Relaxed structures from a DFT study of an adlayer of CH3C on Co/Si-terminated CoSi2(110)

They can include metastable forms and reference structures, such as a clean host or a free molecule. Learned potentials proposed many of the starting structures, and made any amorphous part.

A slab (C12Co30H18Si60), relaxed in rev-vdW-DF2 with the first 54 atoms held:
120
Lattice="11.3475 0 0 -3.7825 10.6985 0 0 0 25" pbc="T T F"
Co 0 0 6
Si 6.935 0.446 6
Si 9.456 1.337 6
Co 5.043 1.783 6
Si 0.63 2.229 6
Si 3.152 3.12 6
Co -1.261 3.566 6
Si 5.674 4.012 6
Si 8.195 4.904 6
Co 3.783 5.349 6
Si -0.63 5.795 6
Si 1.891 6.687 6
Co -2.522 7.132 6
Si 4.413 7.578 6
Si 6.935 8.47 6
Co 2.522 8.915 6
Si -1.891 9.361 6
Si 0.63 10.253 6
Si 1.261 0.446 7.891
Co 8.195 0.892 7.891
Si 3.783 1.337 7.891
Si 6.304 2.229 7.891
Co 1.891 2.675 7.891
Si 8.826 3.12 7.891
Si 0 4.012 7.891
Co 6.935 4.458 7.891
Si 2.522 4.904 7.891
Si 5.043 5.795 7.891
Co 0.63 6.241 7.891
Si 7.565 6.687 7.891
Si -1.261 7.578 7.891
Co 5.674 8.024 7.891
Si 1.261 8.47 7.891
Si 3.782 9.361 7.891
Co -0.63 9.807 7.891
Si 6.304 10.253 7.891
Co 0 0 9.783
Si 6.935 0.446 9.783
Si 9.456 1.337 9.783
Co 5.043 1.783 9.783
Si 0.63 2.229 9.783
Si 3.152 3.12 9.783
Co -1.261 3.566 9.783
Si 5.674 4.012 9.783
Si 8.195 4.904 9.783
Co 3.783 5.349 9.783
Si -0.63 5.795 9.783
Si 1.891 6.687 9.783
Co -2.522 7.132 9.783
Si 4.413 7.578 9.783
Si 6.935 8.47 9.783
Co 2.522 8.915 9.783
Si -1.891 9.361 9.783
Si 0.63 10.253 9.783
Co 1.882 2.661 11.607
Co 5.669 8.024 11.647
Co -0.598 9.783 11.632
Si 1.256 0.409 11.673
Co 8.191 0.914 11.713
Si 3.776 1.325 11.662
Si 6.276 2.285 11.684
Si 8.825 3.111 11.676
Si -0.024 4.007 11.685
Co 6.916 4.478 11.675
Si 2.555 4.907 11.689
Si 5.007 5.779 11.72
Co 0.651 6.231 11.662
Si 7.599 6.705 11.691
Si -1.245 7.561 11.675
Si 1.318 8.489 11.722
Si 3.774 9.37 11.665
Si 6.34 10.266 11.691
Si 6.711 0.527 13.444
Si 8.369 4.962 13.44
Si 0.739 2.131 13.53
Si 1.726 6.687 13.54
Co 4.911 1.867 13.555
Si 2.836 3.182 13.565
Co -1.224 3.465 13.552
Co 3.746 5.365 13.642
Si -0.632 5.735 13.615
Co -2.442 7.207 13.574
Si 4.611 7.561 13.602
Si 6.819 8.445 13.554
Co 2.641 8.928 13.632
Si -1.653 9.504 13.57
Si 0.663 10.271 13.598
Co -3.686 10.613 13.619
Si 5.889 4.183 13.722
Si 9.225 0.687 13.767
C 10.55 1.733 14.571
C 4.337 3.537 14.578
C -3.041 8.829 14.636
C 3.135 7.124 14.674
C 7.273 4.628 14.839
C 4.044 10.618 14.758
C 10.635 1.878 16.092
C 4.322 3.381 16.099
C 3.107 7.113 16.192
C -3.048 8.761 16.155
C 7.476 4.72 16.319
C 3.894 10.546 16.254
H 0.252 2.31 16.404
H 5.011 2.583 16.427
H 9.837 2.54 16.47
H 3.314 3.119 16.457
H -2.621 7.811 16.517
H 7.272 8.837 16.548
H 2.87 10.261 16.547
H 10.527 0.905 16.599
H 4.629 4.312 16.601
H 8.505 5.029 16.566
H 2.795 6.126 16.569
H 4.102 7.336 16.609
H 2.398 7.859 16.587
H -2.457 9.583 16.59
H 7.891 0.822 16.727
H 4.585 9.812 16.703
H 7.285 3.757 16.823
H 6.792 5.455 16.781

A slab (C16Co30H24Si60), relaxed in rev-vdW-DF2 with the first 54 atoms held:
130
Lattice="11.3475 0 0 -3.7825 10.6985 0 0 0 25" pbc="T T F"
Co 0 0 6
Si 6.935 0.446 6
Si 9.456 1.337 6
Co 5.043 1.783 6
Si 0.63 2.229 6
Si 3.152 3.12 6
Co -1.261 3.566 6
Si 5.674 4.012 6
Si 8.195 4.904 6
Co 3.783 5.349 6
Si -0.63 5.795 6
Si 1.891 6.687 6
Co -2.522 7.132 6
Si 4.413 7.578 6
Si 6.935 8.47 6
Co 2.522 8.915 6
Si -1.891 9.361 6
Si 0.63 10.253 6
Si 1.261 0.446 7.891
Co 8.195 0.892 7.891
Si 3.783 1.337 7.891
Si 6.304 2.229 7.891
Co 1.891 2.675 7.891
Si 8.826 3.12 7.891
Si 0 4.012 7.891
Co 6.935 4.458 7.891
Si 2.522 4.904 7.891
Si 5.043 5.795 7.891
Co 0.63 6.241 7.891
Si 7.565 6.687 7.891
Si -1.261 7.578 7.891
Co 5.674 8.024 7.891
Si 1.261 8.47 7.891
Si 3.782 9.361 7.891
Co -0.63 9.807 7.891
Si 6.304 10.253 7.891
Co 0 0 9.783
Si 6.935 0.446 9.783
Si 9.456 1.337 9.783
Co 5.043 1.783 9.783
Si 0.63 2.229 9.783
Si 3.152 3.12 9.783
Co -1.261 3.566 9.783
Si 5.674 4.012 9.783
Si 8.195 4.904 9.783
Co 3.783 5.349 9.783
Si -0.63 5.795 9.783
Si 1.891 6.687 9.783
Co -2.522 7.132 9.783
Si 4.413 7.578 9.783
Si 6.935 8.47 9.783
Co 2.522 8.915 9.783
Si -1.891 9.361 9.783
Si 0.63 10.253 9.783
Si 3.765 1.299 11.627
Co 1.895 2.636 11.628
Si 8.766 3.159 11.629
Si -1.201 7.54 11.629
Co 5.67 8.062 11.627
Si 3.799 9.399 11.627
Si 1.26 0.392 11.668
Co 8.147 0.962 11.719
Si 6.222 2.296 11.679
Si -0.04 3.955 11.683
Co 6.872 4.523 11.704
Si 2.569 4.885 11.714
Si 4.994 5.813 11.716
Co 0.693 6.175 11.702
Si 7.604 6.744 11.681
Si 1.344 8.401 11.682
Co -0.581 9.736 11.72
Si 6.306 10.307 11.669
Si 6.71 0.603 13.481
Si 0.611 2.245 13.51
Co 9.916 3.423 13.548
Si 8.272 5.094 13.471
Si -0.707 5.609 13.471
Co -2.358 7.276 13.545
Si 6.953 8.46 13.509
Si 0.855 10.097 13.482
Co 0 0.001 13.563
Co 4.751 1.718 13.628
Si 2.819 3.15 13.614
Si 4.75 7.553 13.613
Co 2.813 8.981 13.63
Si 6.024 3.776 13.731
Co 3.775 5.353 13.66
Si 1.553 6.912 13.729
Si 9.175 0.662 13.781
Si -1.61 10.04 13.781
C 10.476 1.722 14.59
C 4.354 3.601 14.579
C 3.22 7.109 14.582
C -2.907 8.977 14.588
C 3.543 0.189 14.74
C 4.023 10.516 14.741
C 7.509 4.109 14.794
C 0.074 6.572 14.796
C 10.634 1.806 16.108
C 4.322 3.618 16.108
C 3.25 7.093 16.111
C -3.062 8.885 16.106
C 3.64 0.273 16.244
C 3.924 10.436 16.245
C 7.673 4.151 16.287
C -0.092 6.535 16.289
H 0.292 2.159 16.392
H 7.283 8.523 16.39
H 9.906 2.509 16.545
H 4.986 2.849 16.536
H 3.305 3.436 16.492
H 4.659 4.59 16.5
H 2.916 6.119 16.502
H 4.265 7.28 16.496
H 2.581 7.858 16.537
H -2.327 8.185 16.537
H 4.638 0.601 16.576
H 10.477 0.827 16.589
H 8.691 4.461 16.573
H -1.112 6.226 16.573
H -2.912 9.863 16.591
H 2.926 10.105 16.577
H 7.895 0.719 16.716
H 2.904 0.983 16.658
H 4.662 9.73 16.662
H -0.335 9.992 16.718
H 7.481 3.169 16.755
H 6.978 4.868 16.76
H 0.601 5.818 16.766
H 0.099 7.518 16.754

A slab (C16Co30H24Si60), relaxed in rev-vdW-DF2 with the first 54 atoms held:
130
Lattice="11.3475 0 0 -3.7825 10.6985 0 0 0 25" pbc="T T F"
Co 0 0 6
Si 6.935 0.446 6
Si 9.456 1.337 6
Co 5.043 1.783 6
Si 0.63 2.229 6
Si 3.152 3.12 6
Co -1.261 3.566 6
Si 5.674 4.012 6
Si 8.195 4.904 6
Co 3.783 5.349 6
Si -0.63 5.795 6
Si 1.891 6.687 6
Co -2.522 7.132 6
Si 4.413 7.578 6
Si 6.935 8.47 6
Co 2.522 8.915 6
Si -1.891 9.361 6
Si 0.63 10.253 6
Si 1.261 0.446 7.891
Co 8.195 0.892 7.891
Si 3.783 1.337 7.891
Si 6.304 2.229 7.891
Co 1.891 2.675 7.891
Si 8.826 3.12 7.891
Si 0 4.012 7.891
Co 6.935 4.458 7.891
Si 2.522 4.904 7.891
Si 5.043 5.795 7.891
Co 0.63 6.241 7.891
Si 7.565 6.687 7.891
Si -1.261 7.578 7.891
Co 5.674 8.024 7.891
Si 1.261 8.47 7.891
Si 3.782 9.361 7.891
Co -0.63 9.807 7.891
Si 6.304 10.253 7.891
Co 0 0 9.783
Si 6.935 0.446 9.783
Si 9.456 1.337 9.783
Co 5.043 1.783 9.783
Si 0.63 2.229 9.783
Si 3.152 3.12 9.783
Co -1.261 3.566 9.783
Si 5.674 4.012 9.783
Si 8.195 4.904 9.783
Co 3.783 5.349 9.783
Si -0.63 5.795 9.783
Si 1.891 6.687 9.783
Co -2.522 7.132 9.783
Si 4.413 7.578 9.783
Si 6.935 8.47 9.783
Co 2.522 8.915 9.783
Si -1.891 9.361 9.783
Si 0.63 10.253 9.783
Si 3.766 1.299 11.627
Co 1.895 2.636 11.628
Si 8.766 3.16 11.628
Si -1.201 7.539 11.628
Co 5.67 8.063 11.628
Si 3.799 9.4 11.627
Si 1.259 0.392 11.669
Co 8.147 0.963 11.72
Si 6.221 2.297 11.681
Si -0.04 3.954 11.682
Co 6.872 4.524 11.703
Si 2.57 4.885 11.714
Si 4.995 5.814 11.714
Co 0.693 6.175 11.703
Si 7.604 6.745 11.683
Si 1.344 8.402 11.68
Co -0.582 9.736 11.72
Si 6.306 10.307 11.669
Si 6.71 0.602 13.481
Si 0.611 2.243 13.509
Co 9.918 3.422 13.546
Si 8.272 5.093 13.471
Si -0.707 5.605 13.471
Co -2.353 7.276 13.546
Si 6.953 8.456 13.51
Si 0.854 10.096 13.481
Co -0.001 0 13.564
Co 4.751 1.718 13.629
Si 2.817 3.149 13.613
Si 4.746 7.551 13.613
Co 2.813 8.981 13.629
Si 6.018 3.781 13.73
Co 3.783 5.349 13.658
Si 1.545 6.919 13.73
Si 9.174 0.661 13.782
Si -1.61 10.038 13.781
C 10.474 1.722 14.59
C 4.35 3.597 14.581
C 3.213 7.102 14.581
C -2.909 8.977 14.589
C 3.542 0.187 14.74
C 4.022 10.512 14.74
C 7.501 4.117 14.794
C 0.061 6.583 14.794
C 10.632 1.811 16.108
C 4.318 3.613 16.11
C 3.245 7.086 16.11
C -3.065 8.891 16.108
C 3.638 0.269 16.243
C 3.923 10.43 16.244
C 7.666 4.152 16.287
C -0.103 6.544 16.288
H 0.294 2.153 16.391
H 7.286 8.516 16.393
H 9.911 2.525 16.539
H 4.984 2.846 16.537
H 3.302 3.428 16.495
H 4.653 4.586 16.501
H 2.909 6.114 16.502
H 4.261 7.271 16.494
H 2.579 7.854 16.536
H -2.319 8.207 16.543
H 4.636 0.6 16.576
H 10.463 0.836 16.593
H 8.684 4.465 16.572
H -1.123 6.235 16.573
H -2.93 9.875 16.587
H 2.925 10.1 16.576
H 7.897 0.712 16.716
H 2.9 0.977 16.658
H 7.48 3.167 16.749
H 4.661 9.722 16.66
H -0.335 9.988 16.716
H 6.968 4.864 16.763
H 0.591 5.826 16.762
H 0.09 7.526 16.754

A slab (C16Co30H24Si60), relaxed in rev-vdW-DF2 with the first 54 atoms held:
130
Lattice="11.3475 0 0 -3.7825 10.6985 0 0 0 25" pbc="T T F"
Co 0 0 6
Si 6.935 0.446 6
Si 9.456 1.337 6
Co 5.043 1.783 6
Si 0.63 2.229 6
Si 3.152 3.12 6
Co -1.261 3.566 6
Si 5.674 4.012 6
Si 8.195 4.904 6
Co 3.783 5.349 6
Si -0.63 5.795 6
Si 1.891 6.687 6
Co -2.522 7.132 6
Si 4.413 7.578 6
Si 6.935 8.47 6
Co 2.522 8.915 6
Si -1.891 9.361 6
Si 0.63 10.253 6
Si 1.261 0.446 7.891
Co 8.195 0.892 7.891
Si 3.783 1.337 7.891
Si 6.304 2.229 7.891
Co 1.891 2.675 7.891
Si 8.826 3.12 7.891
Si 0 4.012 7.891
Co 6.935 4.458 7.891
Si 2.522 4.904 7.891
Si 5.043 5.795 7.891
Co 0.63 6.241 7.891
Si 7.565 6.687 7.891
Si -1.261 7.578 7.891
Co 5.674 8.024 7.891
Si 1.261 8.47 7.891
Si 3.782 9.361 7.891
Co -0.63 9.807 7.891
Si 6.304 10.253 7.891
Co 0 0 9.783
Si 6.935 0.446 9.783
Si 9.456 1.337 9.783
Co 5.043 1.783 9.783
Si 0.63 2.229 9.783
Si 3.152 3.12 9.783
Co -1.261 3.566 9.783
Si 5.674 4.012 9.783
Si 8.195 4.904 9.783
Co 3.783 5.349 9.783
Si -0.63 5.795 9.783
Si 1.891 6.687 9.783
Co -2.522 7.132 9.783
Si 4.413 7.578 9.783
Si 6.935 8.47 9.783
Co 2.522 8.915 9.783
Si -1.891 9.361 9.783
Si 0.63 10.253 9.783
Si 1.278 0.484 11.627
Si 8.809 3.082 11.627
Co 6.938 4.419 11.627
Si 2.462 4.942 11.629
Si 3.842 9.322 11.629
Co -0.634 9.845 11.627
Co 8.244 0.821 11.72
Si 3.784 1.391 11.669
Si 6.303 2.175 11.669
Co 1.843 2.745 11.72
Si -0.083 4.08 11.681
Si 5.004 5.738 11.682
Co 0.568 6.307 11.703
Si 7.613 6.668 11.715
Si -1.309 7.597 11.715
Co 5.737 7.958 11.703
Si 1.3 8.527 11.683
Si 6.387 10.185 11.681
Si 9.681 1.181 13.481
Si 0.406 2.385 13.481
Si 5.656 4.024 13.51
Co 3.616 5.206 13.545
Si 1.968 6.875 13.471
Si 4.336 7.39 13.471
Co 2.688 9.059 13.545
Si 0.649 10.24 13.51
Co 0.292 0.065 13.629
Co 5.043 1.783 13.563
Co 9.795 3.501 13.629
Si 7.86 4.931 13.613
Si -1.556 9.334 13.614
Si -0.288 5.567 13.73
Co -2.522 7.132 13.66
Si 6.592 8.699 13.73
Si 7.216 1.123 13.781
Si 2.871 2.444 13.781
C 5.917 0.061 14.589
C 4.169 3.505 14.589
C 9.392 5.378 14.581
C -3.088 8.887 14.581
C 1.501 1.598 14.741
C 8.586 1.969 14.74
C 1.192 5.906 14.796
C 5.111 8.361 14.795
C 4.325 3.595 16.107
C 9.361 5.394 16.11
C -3.057 8.87 16.11
C 1.979 10.671 16.107
C 1.404 1.516 16.244
C 8.685 2.051 16.244
C 1.358 5.944 16.289
C 4.943 8.323 16.288
H 5.327 3.956 16.392
H 0.975 10.315 16.392
H 3.59 4.293 16.54
H -1.32 4.628 16.537
H 8.345 5.209 16.495
H -1.652 6.368 16.501
H 7.954 7.897 16.501
H -2.041 9.054 16.495
H 7.624 9.637 16.537
H 2.711 9.97 16.541
H 5.916 0.951 16.59
H 0.406 1.186 16.577
H 9.683 2.381 16.576
H 4.174 2.616 16.59
H 2.377 6.253 16.573
H 3.924 8.012 16.572
H 2.14 0.807 16.66
H 8.495 1.071 16.717
H 1.595 2.496 16.717
H 7.948 2.759 16.66
H 1.166 4.962 16.755
H 0.664 6.661 16.764
H 5.638 7.607 16.764
H 5.133 9.305 16.754

A slab (C20Co30H30Si60), relaxed in rev-vdW-DF2 with the first 54 atoms held:
140
Lattice="11.3475 0 0 -3.7825 10.6985 0 0 0 25" pbc="T T F"
Co 0 0 6
Si 6.935 0.446 6
Si 9.456 1.337 6
Co 5.043 1.783 6
Si 0.63 2.229 6
Si 3.152 3.12 6
Co -1.261 3.566 6
Si 5.674 4.012 6
Si 8.195 4.904 6
Co 3.783 5.349 6
Si -0.63 5.795 6
Si 1.891 6.687 6
Co -2.522 7.132 6
Si 4.413 7.578 6
Si 6.935 8.47 6
Co 2.522 8.915 6
Si -1.891 9.361 6
Si 0.63 10.253 6
Si 1.261 0.446 7.891
Co 8.195 0.892 7.891
Si 3.783 1.337 7.891
Si 6.304 2.229 7.891
Co 1.891 2.675 7.891
Si 8.826 3.12 7.891
Si 0 4.012 7.891
Co 6.935 4.458 7.891
Si 2.522 4.904 7.891
Si 5.043 5.795 7.891
Co 0.63 6.241 7.891
Si 7.565 6.687 7.891
Si -1.261 7.578 7.891
Co 5.674 8.024 7.891
Si 1.261 8.47 7.891
Si 3.782 9.361 7.891
Co -0.63 9.807 7.891
Si 6.304 10.253 7.891
Co 0 0 9.783
Si 6.935 0.446 9.783
Si 9.456 1.337 9.783
Co 5.043 1.783 9.783
Si 0.63 2.229 9.783
Si 3.152 3.12 9.783
Co -1.261 3.566 9.783
Si 5.674 4.012 9.783
Si 8.195 4.904 9.783
Co 3.783 5.349 9.783
Si -0.63 5.795 9.783
Si 1.891 6.687 9.783
Co -2.522 7.132 9.783
Si 4.413 7.578 9.783
Si 6.935 8.47 9.783
Co 2.522 8.915 9.783
Si -1.891 9.361 9.783
Si 0.63 10.253 9.783
Si 1.287 0.47 11.601
Si 8.8 3.088 11.603
Si -0.053 4.088 11.629
Si 2.464 4.925 11.587
Si 3.84 9.332 11.588
Si 6.349 10.173 11.622
Co 8.215 0.834 11.685
Si 3.797 1.373 11.669
Si 6.288 2.208 11.674
Co 1.861 2.727 11.688
Co 6.938 4.423 11.727
Si 4.992 5.681 11.686
Co 0.601 6.343 11.7
Si -1.286 7.632 11.726
Co 5.7 7.912 11.697
Si 1.315 8.573 11.682
Co -0.613 9.859 11.717
Si 7.623 6.665 11.781
Si 9.669 1.199 13.399
Si 0.4 2.347 13.395
Si 1.95 7.005 13.49
Si 4.356 7.244 13.492
Co 0.206 0.051 13.552
Co 5.037 1.777 13.593
Co 9.865 3.494 13.56
Co 3.377 5.186 13.592
Co 2.931 9.063 13.594
Si 7.281 1.23 13.747
Si 2.79 2.318 13.747
Si 5.491 4.149 13.657
Si 7.998 4.964 13.716
Si -0.043 5.437 13.704
Co -2.401 7.119 13.675
Si 6.335 8.812 13.69
Si -1.704 9.346 13.684
Si 0.807 10.081 13.656
C -1.69 5.399 14.519
C 8.003 8.768 14.451
C 6.068 0.156 14.574
C 3.997 3.392 14.575
C 1.409 1.459 14.667
C 8.663 2.08 14.676
C 1.542 5.65 14.691
C 4.757 8.607 14.69
C -0.325 9.295 14.839
C 6.604 4.934 14.851
C 8.041 8.801 15.986
C 5.9 0.304 16.09
C 4.164 3.248 16.09
C -1.7 5.36 16.052
C 1.24 1.36 16.164
C 8.828 2.157 16.175
C 6.34 5.431 16.24
C 1.69 5.609 16.194
C 4.61 8.65 16.193
C -0.06 8.814 16.235
H 4.85 0.461 16.37
H 0.248 0.966 16.437
H 5.215 3.089 16.371
H -0.854 4.77 16.437
H 8.731 4.909 16.444
H 5.285 5.713 16.382
H 8.037 7.788 16.419
H 0.995 8.529 16.371
H -2.422 9.315 16.371
H 7.16 9.323 16.39
H 6.463 1.167 16.471
H 3.598 2.388 16.475
H 9.825 2.53 16.457
H 2.673 5.999 16.511
H 6.941 6.32 16.48
H -1.613 6.366 16.493
H -0.663 7.933 16.493
H 3.622 8.273 16.511
H 1.996 0.693 16.612
H 8.083 2.832 16.628
H 3.818 4.141 16.628
H 1.609 4.579 16.579
H 4.706 9.679 16.578
H 2.468 10.113 16.632
H 8.708 1.169 16.655
H 1.34 2.344 16.656
H 0.927 6.21 16.715
H 5.364 8.038 16.713
H 6.575 4.683 17.023
H -0.284 9.575 17.009

A slab (C20Co30H30Si60), relaxed in rev-vdW-DF2 with the first 54 atoms held:
140
Lattice="11.3475 0 0 -3.7825 10.6985 0 0 0 25" pbc="T T F"
Co 0 0 6
Si 6.935 0.446 6
Si 9.456 1.337 6
Co 5.043 1.783 6
Si 0.63 2.229 6
Si 3.152 3.12 6
Co -1.261 3.566 6
Si 5.674 4.012 6
Si 8.195 4.904 6
Co 3.783 5.349 6
Si -0.63 5.795 6
Si 1.891 6.687 6
Co -2.522 7.132 6
Si 4.413 7.578 6
Si 6.935 8.47 6
Co 2.522 8.915 6
Si -1.891 9.361 6
Si 0.63 10.253 6
Si 1.261 0.446 7.891
Co 8.195 0.892 7.891
Si 3.783 1.337 7.891
Si 6.304 2.229 7.891
Co 1.891 2.675 7.891
Si 8.826 3.12 7.891
Si 0 4.012 7.891
Co 6.935 4.458 7.891
Si 2.522 4.904 7.891
Si 5.043 5.795 7.891
Co 0.63 6.241 7.891
Si 7.565 6.687 7.891
Si -1.261 7.578 7.891
Co 5.674 8.024 7.891
Si 1.261 8.47 7.891
Si 3.782 9.361 7.891
Co -0.63 9.807 7.891
Si 6.304 10.253 7.891
Co 0 0 9.783
Si 6.935 0.446 9.783
Si 9.456 1.337 9.783
Co 5.043 1.783 9.783
Si 0.63 2.229 9.783
Si 3.152 3.12 9.783
Co -1.261 3.566 9.783
Si 5.674 4.012 9.783
Si 8.195 4.904 9.783
Co 3.783 5.349 9.783
Si -0.63 5.795 9.783
Si 1.891 6.687 9.783
Co -2.522 7.132 9.783
Si 4.413 7.578 9.783
Si 6.935 8.47 9.783
Co 2.522 8.915 9.783
Si -1.891 9.361 9.783
Si 0.63 10.253 9.783
Si 1.286 0.48 11.604
Si 8.799 3.096 11.601
Si -0.045 4.092 11.621
Si 2.463 4.935 11.588
Si 3.84 9.34 11.587
Si 6.357 10.177 11.629
Co 8.225 0.839 11.687
Si 3.799 1.359 11.674
Si 6.289 2.194 11.668
Co 1.871 2.734 11.685
Co 6.917 4.406 11.718
Si 4.988 5.692 11.682
Co 0.603 6.354 11.697
Si 7.588 6.633 11.723
Co 5.703 7.923 11.701
Si 1.311 8.586 11.685
Co -0.635 9.843 11.728
Si -1.322 7.601 11.781
Si 9.687 1.222 13.393
Si 0.418 2.37 13.4
Si 1.95 7.022 13.49
Si 4.355 7.263 13.491
Co 0.222 0.074 13.562
Co 5.048 1.792 13.593
Co 9.882 3.519 13.55
Co 3.374 5.205 13.595
Co 2.925 9.082 13.592
Si 7.296 1.25 13.745
Si 2.806 2.339 13.748
Si 5.5 4.187 13.657
Si 8.01 4.921 13.685
Si -0.029 5.456 13.69
Co 8.694 7.148 13.673
Si 6.346 8.833 13.706
Si -1.694 9.297 13.719
Si 0.812 10.118 13.658
C -1.698 5.506 14.452
C 7.993 8.871 14.522
C 6.086 0.181 14.575
C 4.019 3.416 14.574
C 1.424 1.491 14.678
C 8.676 2.111 14.664
C 1.549 5.66 14.69
C 4.759 8.619 14.691
C 6.631 4.975 14.84
C -0.299 9.329 14.852
C -1.736 5.471 15.986
C 5.92 0.326 16.091
C 4.188 3.272 16.091
C 8.001 8.911 16.055
C 1.257 1.416 16.177
C 8.845 2.212 16.161
C 6.368 5.457 16.236
C 1.698 5.62 16.192
C 4.609 8.663 16.194
C -0.037 8.841 16.245
H 4.87 0.488 16.372
H 9.836 2.608 16.433
H 5.238 3.106 16.369
H 8.73 4.949 16.37
H -0.852 4.954 16.389
H 5.314 5.746 16.373
H -1.74 6.483 16.421
H 1.018 8.562 16.391
H -2.432 9.366 16.447
H 7.152 9.496 16.441
H 0.26 1.044 16.458
H 6.488 1.184 16.476
H 3.618 2.416 16.477
H 2.685 5.996 16.509
H 6.975 6.335 16.495
H 7.92 7.904 16.495
H -0.637 7.953 16.487
H 3.627 8.271 16.511
H 2.001 0.743 16.634
H 8.089 2.88 16.605
H 3.848 4.167 16.629
H 1.599 4.592 16.58
H 4.688 9.694 16.576
H 2.481 10.131 16.629
H 8.745 1.229 16.655
H 1.375 2.405 16.655
H 0.945 6.236 16.71
H 5.373 8.065 16.716
H 6.588 4.694 17.009
H -0.275 9.594 17.023

A slab (C20Co30H30Si60), relaxed in rev-vdW-DF2 with the first 54 atoms held:
140
Lattice="11.3475 0 0 -3.7825 10.6985 0 0 0 25" pbc="T T F"
Co 0 0 6
Si 6.935 0.446 6
Si 9.456 1.337 6
Co 5.043 1.783 6
Si 0.63 2.229 6
Si 3.152 3.12 6
Co -1.261 3.566 6
Si 5.674 4.012 6
Si 8.195 4.904 6
Co 3.783 5.349 6
Si -0.63 5.795 6
Si 1.891 6.687 6
Co -2.522 7.132 6
Si 4.413 7.578 6
Si 6.935 8.47 6
Co 2.522 8.915 6
Si -1.891 9.361 6
Si 0.63 10.253 6
Si 1.261 0.446 7.891
Co 8.195 0.892 7.891
Si 3.783 1.337 7.891
Si 6.304 2.229 7.891
Co 1.891 2.675 7.891
Si 8.826 3.12 7.891
Si 0 4.012 7.891
Co 6.935 4.458 7.891
Si 2.522 4.904 7.891
Si 5.043 5.795 7.891
Co 0.63 6.241 7.891
Si 7.565 6.687 7.891
Si -1.261 7.578 7.891
Co 5.674 8.024 7.891
Si 1.261 8.47 7.891
Si 3.782 9.361 7.891
Co -0.63 9.807 7.891
Si 6.304 10.253 7.891
Co 0 0 9.783
Si 6.935 0.446 9.783
Si 9.456 1.337 9.783
Co 5.043 1.783 9.783
Si 0.63 2.229 9.783
Si 3.152 3.12 9.783
Co -1.261 3.566 9.783
Si 5.674 4.012 9.783
Si 8.195 4.904 9.783
Co 3.783 5.349 9.783
Si -0.63 5.795 9.783
Si 1.891 6.687 9.783
Co -2.522 7.132 9.783
Si 4.413 7.578 9.783
Si 6.935 8.47 9.783
Co 2.522 8.915 9.783
Si -1.891 9.361 9.783
Si 0.63 10.253 9.783
Si 1.286 0.479 11.603
Si 8.8 3.096 11.601
Si -0.045 4.092 11.622
Si 2.464 4.934 11.588
Si 3.84 9.34 11.587
Si 6.358 10.177 11.63
Co 8.225 0.839 11.688
Si 3.799 1.359 11.674
Si 6.289 2.194 11.669
Co 1.871 2.734 11.685
Co 6.917 4.405 11.717
Si 4.989 5.692 11.681
Co 0.604 6.353 11.697
Si 7.589 6.633 11.724
Co 5.703 7.923 11.701
Si 1.312 8.585 11.686
Co -0.634 9.842 11.728
Si -1.32 7.601 11.781
Si 9.687 1.22 13.395
Si 0.417 2.368 13.399
Si 1.949 7.022 13.492
Si 4.355 7.261 13.491
Co 0.221 0.073 13.561
Co 5.049 1.79 13.594
Co 9.881 3.517 13.552
Co 3.373 5.203 13.594
Co 2.927 9.08 13.592
Si 7.297 1.25 13.747
Si 2.805 2.338 13.747
Si 5.498 4.186 13.655
Si 8.009 4.919 13.683
Si -0.03 5.454 13.691
Co 8.701 7.147 13.674
Si 6.348 8.829 13.705
Si -1.694 9.3 13.718
Si 0.813 10.116 13.657
C -1.699 5.501 14.451
C 7.994 8.869 14.521
C 6.089 0.176 14.575
C 4.02 3.412 14.574
C 1.424 1.489 14.676
C 8.677 2.109 14.667
C 1.548 5.659 14.69
C 4.761 8.616 14.691
C 6.63 4.972 14.838
C -0.3 9.331 14.852
C -1.738 5.47 15.986
C 5.922 0.32 16.091
C 4.189 3.264 16.09
C 8.002 8.911 16.054
C 1.259 1.414 16.175
C 8.847 2.208 16.164
C 6.366 5.454 16.234
C 1.698 5.616 16.193
C 4.614 8.658 16.194
C -0.035 8.832 16.241
H 4.872 0.479 16.371
H 9.837 2.607 16.437
H 5.239 3.105 16.368
H 8.732 4.942 16.37
H -0.85 4.963 16.392
H 5.312 5.742 16.37
H -1.753 6.484 16.416
H 1.021 8.555 16.382
H -2.424 9.355 16.446
H 7.161 9.509 16.437
H 0.261 1.045 16.458
H 6.489 1.179 16.476
H 3.624 2.403 16.473
H 2.686 5.991 16.508
H 6.972 6.333 16.492
H -0.632 7.941 16.479
H 7.907 7.907 16.497
H 3.632 8.268 16.513
H 2.002 0.737 16.628
H 8.089 2.871 16.613
H 3.842 4.155 16.632
H 1.6 4.588 16.579
H 4.695 9.689 16.578
H 2.485 10.125 16.629
H 8.752 1.224 16.656
H 1.382 2.401 16.654
H 0.946 6.231 16.714
H 5.378 8.059 16.715
H 6.588 4.692 17.008
H -0.272 9.579 17.024
